Computed properties of Nb4AlGa (Cmmm)

This crystal was built from V2Ga (I4/mmm; itself a constructed crystal) by replacing 50% of the Ga by Al in an ordered pattern, then replacing V by Nb.

How was it computed?
We optimised the atoms and lattice with plane-wave r2SCAN in VASP, keeping the symmetry. For comparison we relaxed it with PBEsol (VASP), the machine-learned potential PET-OMat-S and LDA (GPAW).

Computing times, on virtual CPUs of a shared AMD EPYC server
Method | k-points | One run
r2SCAN (VASP) | 10×10×9 | not given
PBEsol (VASP) | 10×10×9 | not given
LDA (GPAW) | 10×10×9 | 3.1 min on 4 CPUs
PET-OMat-S | n/a | under 1 s on 1 CPU
One run is the wall time to compute the 6-atom cell from scratch, at fixed geometry with those k-points, plus any analysis of its bands, orbitals and charges, which differs between methods.

Optical values are for the mean permittivity over polarisations, from direct transitions, broadened by 0.1 eV or more, and lack excitons, local fields and phonons. They have a k-mesh of their own (16×16×14), which can leave them a few per cent off. Free electrons have Gaussian fillings of 0.2 eV here, and an assumed damping of 0.1 eV. In tests on known metals, the reflectance of orange or red light was typically 5 points off, but up to 30 in coloured ones such as copper and gold. In tests on known crystals, the index and extinction at 193 nm were typically 0.1 off, and at times 0.6. The density of states is a broadened average over interpolated bands, and can be 20% or more from the value at the Fermi level itself.

Where are the atoms?
Orthorhombic, Cmmm (No. 65), with a = 4.871 Å, b = 8.724 Å, c = 4.871 Å
Nb 4j (0, 0.166, 1/2), 4i (0, 0.335, 0)
Ga 2a (0, 0, 0)
Al 2c (0, 1/2, 1/2)

What is known of its stability?
At 0 K, PET-OMat-S finds no imaginary vibration in a supercell of 48 atoms.

What does the calculation predict?
Property | Method and value
Formation energy (eV/atom) | r2SCAN gives −0.219, PBEsol gives −0.187, PET-OMat-S gives −0.198, LDA gives −0.186
Volume per atom (Å³) | r2SCAN gives 17.25, PBEsol gives 16.87, PET-OMat-S gives 17.54, LDA gives 16.46
Reflectance at 589 nm (%) | r2SCAN gives 53.5, PBEsol gives 55.9
Refractive index at 589 nm | r2SCAN gives 3.75, PBEsol gives 3.85
Extinction coefficient at 193 nm | r2SCAN gives 2.57, PBEsol gives 2.64
Bulk modulus (GPa) | PET-OMat-S gives 150
Density of states at E_F (states/eV per atom) | r2SCAN gives 0.98, PBEsol gives 1.01, LDA gives 0.99

It has no band gap in r2SCAN, and the states at the Fermi level are mainly Nb d.